Relaxed structures: Pnma CaTiO3(010) on Fd-3m Ca2Ta2O7(100)

2 cells of CaTiO3(010) on 1 of Ca2Ta2O7(100), with [10-1] along [011]; the film is strained by −2.9% and −4.4% in the plane and +2.9% along its normal. The learned potential PET-MAD placed the film on the substrate, for up to three pairs of terminations. DFT then relaxed up to 6 Å on each side of the interface, with the rest of the substrate held and the rest of the film rigid, and the same atoms of each slab alone.

The interface (34 Ca, 109 O, 14 Ta and 20 Ti atoms), relaxed in r2SCAN+rVV10:
177
Lattice="7.3624 0 0 0 7.3624 0 0 0 51.84" pbc="T T F"
O 6.198 1.762 6.556
Ca 4.042 1.666 7.877
Ta 7.317 1.799 7.968
O 0.443 3.461 8.442
O 1.456 0.627 8.503
O 3.702 3.273 9.11
O 6.111 5.891 9.056
O 5.98 1.492 9.227
O 3.764 0.005 9.6
Ca 5.628 3.789 10.142
Ta 5.646 7.126 10.241
Ta 1.981 0.118 10.33
Ca 1.924 3.752 10.297
O 0.133 7.338 10.978
O 2.337 5.907 11.386
O 2.256 1.55 11.457
O 0.037 3.694 11.582
O 5.164 5.869 11.628
O 5.15 1.343 11.681
O 3.668 3.697 12.199
Ca 7.352 1.842 12.841
Ta 3.79 1.857 12.841
Ta 3.693 5.524 12.893
Ca 7.355 5.497 12.892
O 3.681 0 13.572
O 0 0 14.167
O 2.261 2.261 14.167
O 5.101 2.261 14.167
O 2.261 5.101 14.167
O 5.101 5.101 14.167
O 0 3.681 14.762
Ca 1.841 0 15.468
Ca 5.522 0 15.468
Ta 1.841 3.681 15.468
Ta 5.522 3.681 15.468
O 3.681 3.681 16.175
O 3.681 0 16.77
O 1.42 2.261 16.77
O 5.943 2.261 16.77
O 1.42 5.101 16.77
O 5.943 5.101 16.77
O 0 0 17.365
Ta 0 1.841 18.071
Ca 3.681 1.841 18.071
Ta 0 5.522 18.071
Ca 3.681 5.522 18.071
O 0 3.681 18.778
O 1.42 1.42 19.373
O 5.943 1.42 19.373
O 3.681 3.681 19.373
O 1.42 5.943 19.373
O 5.943 5.943 19.373
O 3.681 0 19.968
Ca 1.83 3.706 20.644
Ca 5.527 3.738 20.666
Ta 1.844 7.248 20.703
Ta 5.517 7.361 20.657
O 7.355 0.021 21.308
O 5.142 5.946 21.932
O 2.159 1.522 21.951
O 0.023 3.724 21.965
O 2.316 5.97 21.996
O 5.122 1.437 22.073
O 3.748 3.665 22.622
Ta 3.525 1.806 23.129
Ca 7.262 1.849 23.159
Ca 7.32 5.596 23.249
Ta 3.98 5.478 23.465
O 3.759 0.059 23.98
O 0.526 0.102 24.111
O 5.392 5.031 24.436
O 2.686 2.391 24.785
O 2.659 5.015 24.876
O 0.181 2.515 25.638
Ca 1.94 7.307 25.553
O 0.442 5.141 25.764
Ta 1.788 3.677 25.972
O 3.322 3.776 27.243
O 1.981 1.632 27.275
O 7.141 0.11 27.446
Ti 7.333 1.947 27.362
Ti 0.031 5.618 27.444
O 5.619 5.148 27.618
O 0.643 3.739 27.843
O 1.995 5.951 27.782
O 4.107 0.099 27.876
Ti 3.752 1.951 27.855
O 5.587 2.303 27.945
Ti 3.865 5.598 27.85
Ca 1.891 0.151 29.513
Ca 5.811 0.231 29.555
O 3.408 2.132 29.609
Ca 5.89 3.88 29.632
O 3.931 5.252 29.633
O 0.263 1.741 29.662
Ca 1.936 3.95 29.679
O 7.298 5.784 29.662
O 4.21 0.092 31.275
O 5.588 2.359 31.33
O 0.5 3.792 31.405
O 1.956 6.063 31.352
Ti 0.088 1.942 31.553
Ti 3.778 1.889 31.642
Ti 0.091 5.64 31.587
Ti 3.754 5.614 31.651
O 7.047 0.109 31.861
O 1.942 1.535 31.867
O 3.37 3.777 31.852
O 5.612 5.232 31.854
O 4.076 1.745 33.557
O 7.26 2.238 33.557
Ca 1.821 3.62 33.556
Ca 5.458 3.664 33.557
O 0.395 5.426 33.557
O 3.578 5.919 33.557
Ca 1.776 7.345 33.557
Ca 5.502 7.301 33.556
O 7.073 0.092 35.239
O 1.932 1.552 35.238
O 3.392 3.773 35.239
O 5.613 5.233 35.238
Ti 0.091 1.931 35.517
Ti 3.771 1.931 35.517
Ti 0.09 5.612 35.517
Ti 3.773 5.612 35.517
O 4.15 0.087 35.794
O 5.61 2.307 35.799
O 0.469 3.768 35.794
O 1.929 5.988 35.799
Ca 2.086 0.197 37.479
Ca 5.721 0.246 37.478
O 0.284 1.622 37.479
O 3.466 2.116 37.479
Ca 2.04 3.928 37.478
Ca 5.768 3.878 37.479
O 3.965 5.303 37.479
O 7.147 5.798 37.479
O 4.151 0.086 39.162
O 5.611 2.304 39.159
O 0.47 3.767 39.162
O 1.929 5.986 39.159
Ti 0.091 1.932 39.439
Ti 3.771 1.933 39.44
Ti 0.089 5.614 39.44
Ti 3.773 5.613 39.439
O 7.075 0.091 39.719
O 1.933 1.55 39.72
O 3.394 3.772 39.719
O 5.614 5.231 39.72
O 4.04 1.757 41.383
O 7.279 2.198 41.383
Ca 1.817 3.639 41.377
Ca 5.479 3.657 41.379
O 0.359 5.438 41.383
O 3.597 5.879 41.383
Ca 1.798 7.338 41.379
Ca 5.499 7.32 41.377
O 7.003 0.084 43.153
O 1.924 1.483 43.154
O 3.322 3.765 43.153
O 5.605 5.164 43.154
Ti 0.083 1.94 43.384
Ti 3.78 1.925 43.385
Ti 0.099 5.606 43.385
Ti 3.765 5.621 43.384
O 4.216 0.083 43.544
O 5.603 2.378 43.543
O 0.535 3.764 43.544
O 1.922 6.059 43.543
Ca 5.768 0.142 45.169
Ca 1.982 0.249 45.17
Ca 2.087 3.823 45.169
Ca 5.663 3.931 45.17
O 0.186 1.716 45.316
O 3.558 2.026 45.317
O 3.868 5.397 45.316
O 7.239 5.707 45.317

The strained slab of Pnma CaTiO3(010) alone (20 Ca, 60 O and 20 Ti atoms), relaxed in r2SCAN+rVV10:
100
Lattice="7.3624 0 0 0 7.3624 0 0 0 32" pbc="T T F"
O 7.072 0.084 7.043
O 1.93 1.544 7.046
O 3.39 3.765 7.044
O 5.611 5.225 7.046
Ti 0.201 1.899 7.441
Ti 3.744 2.037 7.441
Ti 3.883 5.58 7.441
Ti 0.063 5.718 7.441
O 4.004 0.065 7.613
O 5.592 2.158 7.615
O 0.323 3.746 7.612
O 1.911 5.839 7.614
Ca 2.129 0.149 9.185
Ca 5.676 0.284 9.186
Ca 5.81 3.831 9.185
Ca 1.994 3.965 9.185
O 0.329 1.606 9.292
O 3.451 2.164 9.292
O 4.01 5.287 9.292
O 7.133 5.845 9.292
O 4.168 0.095 10.949
O 5.62 2.323 10.948
O 0.487 3.776 10.949
O 1.939 6.005 10.948
Ti 0.089 1.924 11.255
Ti 3.769 1.925 11.254
Ti 0.088 5.606 11.254
Ti 3.77 5.605 11.255
O 7.085 0.097 11.538
O 1.942 1.56 11.542
O 3.404 3.778 11.539
O 5.623 5.241 11.541
O 4.08 1.74 13.192
O 7.263 2.233 13.191
Ca 1.824 3.615 13.19
Ca 5.461 3.659 13.192
O 0.398 5.421 13.192
O 3.582 5.914 13.191
Ca 1.78 7.34 13.192
Ca 5.505 7.296 13.19
O 7.076 0.087 14.874
O 1.935 1.547 14.873
O 3.395 3.768 14.874
O 5.617 5.228 14.873
Ti 0.095 1.926 15.152
Ti 3.774 1.926 15.152
Ti 0.093 5.607 15.152
Ti 3.776 5.607 15.152
O 4.153 0.082 15.428
O 5.613 2.302 15.434
O 0.472 3.763 15.428
O 1.932 5.983 15.434
Ca 2.09 0.192 17.113
Ca 5.724 0.242 17.113
O 0.287 1.617 17.113
O 3.469 2.112 17.113
Ca 2.043 3.923 17.113
Ca 5.771 3.873 17.113
O 3.968 5.298 17.113
O 7.15 5.793 17.113
O 4.154 0.081 18.797
O 5.614 2.3 18.794
O 0.473 3.762 18.797
O 1.933 5.981 18.794
Ti 0.095 1.927 19.073
Ti 3.774 1.928 19.075
Ti 0.093 5.609 19.075
Ti 3.776 5.608 19.073
O 7.078 0.086 19.354
O 1.936 1.545 19.354
O 3.397 3.767 19.354
O 5.617 5.226 19.354
O 4.043 1.752 21.017
O 7.282 2.193 21.018
Ca 1.821 3.634 21.012
Ca 5.482 3.652 21.013
O 0.362 5.434 21.017
O 3.601 5.874 21.018
Ca 1.801 7.333 21.013
Ca 5.502 7.315 21.012
O 7.007 0.079 22.788
O 1.927 1.478 22.788
O 3.325 3.76 22.788
O 5.608 5.159 22.788
Ti 0.087 1.935 23.019
Ti 3.783 1.92 23.02
Ti 0.102 5.601 23.02
Ti 3.768 5.616 23.019
O 4.219 0.078 23.178
O 5.606 2.373 23.178
O 0.538 3.76 23.178
O 1.925 6.054 23.178
Ca 5.771 0.137 24.804
Ca 1.985 0.245 24.804
Ca 2.09 3.818 24.804
Ca 5.666 3.926 24.804
O 0.19 1.711 24.951
O 3.561 2.021 24.951
O 3.871 5.393 24.951
O 7.242 5.702 24.951

The interface (34 Ca, 109 O, 14 Ta and 20 Ti atoms), relaxed in r2SCAN+rVV10:
177
Lattice="7.3624 0 0 0 7.3624 0 0 0 53.76" pbc="T T F"
O 6.198 1.762 7.341
Ca 4.042 1.666 8.662
Ta 7.317 1.799 8.753
O 0.443 3.461 9.227
O 1.456 0.627 9.287
O 6.111 5.891 9.84
O 3.702 3.273 9.894
O 5.98 1.492 10.012
O 3.764 0.005 10.385
Ca 5.628 3.789 10.927
Ta 5.646 7.126 11.026
Ta 1.981 0.118 11.115
Ca 1.924 3.752 11.082
O 0.133 7.338 11.762
O 2.256 1.55 12.241
O 2.337 5.907 12.17
O 0.037 3.694 12.367
O 5.164 5.869 12.413
O 5.15 1.343 12.466
O 3.668 3.697 12.984
Ca 7.352 1.842 13.625
Ta 3.79 1.857 13.625
Ta 3.693 5.524 13.678
Ca 7.355 5.497 13.677
O 3.681 0 14.356
O 0 0 14.951
O 2.261 2.261 14.951
O 5.101 2.261 14.951
O 2.261 5.101 14.951
O 5.101 5.101 14.951
O 0 3.681 15.546
Ca 1.841 0 16.253
Ca 5.522 0 16.253
Ta 1.841 3.681 16.253
Ta 5.522 3.681 16.253
O 3.681 3.681 16.959
O 3.681 0 17.554
O 1.42 2.261 17.554
O 5.943 2.261 17.554
O 1.42 5.101 17.554
O 5.943 5.101 17.554
O 0 0 18.149
Ta 0 1.841 18.856
Ca 3.681 1.841 18.856
Ta 0 5.522 18.856
Ca 3.681 5.522 18.856
O 0 3.681 19.562
O 1.42 1.42 20.157
O 5.943 1.42 20.157
O 3.681 3.681 20.157
O 1.42 5.943 20.157
O 5.943 5.943 20.157
O 3.681 0 20.752
Ca 5.537 3.705 21.428
Ta 5.513 7.335 21.443
Ca 1.849 3.713 21.476
Ta 1.831 7.268 21.475
O 7.353 7.354 22.132
O 2.329 5.92 22.663
O 5.144 5.885 22.697
O 7.354 3.682 22.758
O 5.172 1.337 22.917
O 2.131 1.461 22.861
O 3.827 3.554 23.261
Ta 3.599 1.752 23.95
Ca 7.27 1.807 23.979
Ca 7.266 5.554 24.038
Ta 3.885 5.375 24.139
O 3.653 7.294 24.657
O 2.224 4.823 25.012
O 0.196 0.047 25.175
O 5.166 4.991 25.338
O 3.078 2.277 25.753
Ca 1.94 7.272 26.258
O 0.222 2.883 26.352
Ta 1.83 3.688 26.572
O 1.507 5.386 27.32
O 2.311 3.263 28.368
O 1.85 0.432 28.533
Ca 7.233 1.703 28.475
Ca 7.003 5.442 28.536
Ca 3.841 1.69 28.606
O 5.283 3.786 28.614
O 5.601 7.327 28.562
Ca 3.537 5.36 28.765
O 1.446 5.495 30.122
O 0.032 3.228 30.153
Ti 1.847 0.03 30.405
O 5.075 1.825 30.447
O 3.675 6.917 30.381
Ti 5.535 3.648 30.476
Ti 5.519 7.351 30.493
Ti 1.811 3.685 30.628
O 0.005 0.399 30.66
O 5.951 5.505 30.693
O 2.24 1.851 30.841
O 3.66 4.101 30.765
O 5.296 0.14 32.499
Ca 0.133 1.889 32.465
Ca 3.833 1.941 32.504
O 5.739 3.408 32.495
O 1.495 3.897 32.453
Ca 3.812 5.647 32.496
Ca 0.062 5.717 32.481
O 1.98 7.056 32.484
O 7.357 0.366 34.161
O 2.216 1.825 34.16
O 3.676 4.047 34.161
O 5.897 5.506 34.16
Ti 1.836 3.666 34.439
Ti 5.518 3.668 34.439
Ti 1.837 7.349 34.439
Ti 5.518 7.347 34.439
O 5.142 1.829 34.721
O -0.001 3.289 34.716
O 1.461 5.51 34.721
O 3.681 6.97 34.716
O 1.651 0.292 36.401
Ca 3.571 1.671 36.401
Ca 7.202 1.718 36.4
O 2.145 3.474 36.4
O 5.332 3.973 36.401
Ca 3.521 5.399 36.4
Ca 7.252 5.352 36.401
O 5.827 7.155 36.4
O 5.144 1.828 38.081
O 0 3.288 38.084
O 1.463 5.509 38.081
O 3.681 6.969 38.084
Ti 1.836 3.666 38.361
Ti 5.516 3.668 38.362
Ti 1.835 7.349 38.362
Ti 5.517 7.347 38.361
O 7.358 0.364 38.641
O 2.218 1.824 38.642
O 3.677 4.045 38.641
O 5.899 5.505 38.642
O 5.211 0.179 40.323
Ca 0.147 1.937 40.322
Ca 3.785 1.981 40.324
O 5.704 3.362 40.324
O 1.53 3.86 40.323
Ca 3.829 5.618 40.322
Ca 0.104 5.662 40.324
O 2.022 7.044 40.324
O 7.348 0.354 41.973
O 2.201 1.82 41.973
O 3.667 4.035 41.973
O 5.882 5.501 41.973
Ti 1.837 3.675 42.247
Ti 5.521 3.673 42.247
Ti 1.84 7.354 42.247
Ti 5.518 7.356 42.247
O 5.123 1.824 42.561
O 7.352 3.276 42.559
O 1.442 5.505 42.561
O 3.671 6.957 42.559
O 1.604 0.314 44.211
O 2.159 3.438 44.211
O 5.285 3.995 44.211
O 5.84 7.119 44.211
Ca 3.615 1.635 44.317
Ca 7.162 1.769 44.317
Ca 7.296 5.316 44.317
Ca 3.48 5.45 44.317
O 5.289 1.853 45.898
O 0.019 3.437 45.904
O 1.608 5.534 45.898
O 3.701 7.118 45.904
Ti 1.725 0.018 46.058
Ti 1.864 3.559 46.057
Ti 5.406 3.7 46.058
Ti 5.545 7.24 46.057
O 7.36 0.368 46.463
O 2.219 1.83 46.457
O 3.679 4.049 46.463
O 5.9 5.511 46.457

The strained slab of Pnma CaTiO3(010) alone (20 Ca, 60 O and 20 Ti atoms), relaxed in r2SCAN+rVV10:
100
Lattice="7.3624 0 0 0 7.3624 0 0 0 32" pbc="T T F"
O 1.749 0.179 7.036
O 2.046 3.564 7.036
O 5.432 3.863 7.036
O 5.726 7.247 7.036
Ca 7.317 1.667 7.189
Ca 3.532 1.767 7.189
Ca 3.636 5.348 7.189
Ca 7.213 5.454 7.189
O 5.066 1.826 8.822
O 0.01 3.2 8.823
O 1.384 5.506 8.822
O 3.691 6.882 8.822
Ti 5.535 3.65 8.975
Ti 1.835 3.669 8.975
Ti 1.854 7.33 8.976
Ti 5.515 7.351 8.976
O 0.009 0.431 9.196
O 2.297 1.824 9.197
O 3.691 4.112 9.196
O 5.978 5.506 9.197
O 5.264 0.155 10.97
Ca 0.144 1.932 10.983
Ca 3.797 1.961 10.983
O 5.701 3.398 10.971
O 1.584 3.836 10.971
Ca 0.116 5.639 10.983
Ca 3.825 5.612 10.983
O 2.019 7.079 10.971
O 0.003 0.359 12.649
O 2.224 1.819 12.648
O 3.684 4.04 12.649
O 5.905 5.5 12.648
Ti 1.845 3.66 12.927
Ti 5.526 3.661 12.927
Ti 1.845 7.343 12.927
Ti 5.526 7.341 12.927
O 5.15 1.822 13.209
O 0.007 3.282 13.204
O 1.469 5.503 13.209
O 3.689 6.963 13.204
O 1.659 0.286 14.888
Ca 3.579 1.665 14.889
Ca 7.21 1.711 14.888
O 2.154 3.467 14.888
O 5.34 3.967 14.888
Ca 7.26 5.346 14.889
Ca 3.529 5.392 14.888
O 5.835 7.149 14.888
O 5.152 1.822 16.569
O 0.008 3.281 16.572
O 1.471 5.503 16.569
O 3.69 6.963 16.572
Ti 1.844 3.659 16.848
Ti 5.524 3.662 16.85
Ti 1.843 7.343 16.85
Ti 5.525 7.341 16.848
O 0.004 0.357 17.129
O 2.226 1.818 17.129
O 3.685 4.039 17.129
O 5.907 5.499 17.129
O 5.219 0.172 18.811
Ca 0.156 1.93 18.81
Ca 3.793 1.974 18.811
O 5.712 3.356 18.811
O 1.538 3.854 18.811
Ca 3.837 5.611 18.81
Ca 0.112 5.656 18.811
O 2.03 7.037 18.811
O 7.356 0.347 20.461
O 2.209 1.813 20.461
O 3.675 4.029 20.461
O 5.89 5.495 20.461
Ti 1.845 3.669 20.735
Ti 5.529 3.666 20.735
Ti 1.848 7.348 20.735
Ti 5.526 7.35 20.735
O 5.131 1.817 21.049
O 7.36 3.27 21.047
O 1.45 5.499 21.049
O 3.679 6.951 21.047
O 1.612 0.307 22.698
O 2.167 3.432 22.698
O 5.293 3.988 22.698
O 5.848 7.113 22.698
Ca 3.623 1.629 22.805
Ca 7.17 1.763 22.805
Ca 7.304 5.31 22.805
Ca 3.488 5.444 22.805
O 5.297 1.846 24.385
O 0.027 3.43 24.392
O 1.616 5.528 24.385
O 3.709 7.112 24.392
Ti 1.733 0.012 24.545
Ti 1.872 3.553 24.545
Ti 5.414 3.693 24.545
Ti 5.553 7.234 24.545
O 2.227 1.824 24.945
O 5.908 5.505 24.945
O 0.006 0.362 24.951
O 3.687 4.043 24.951
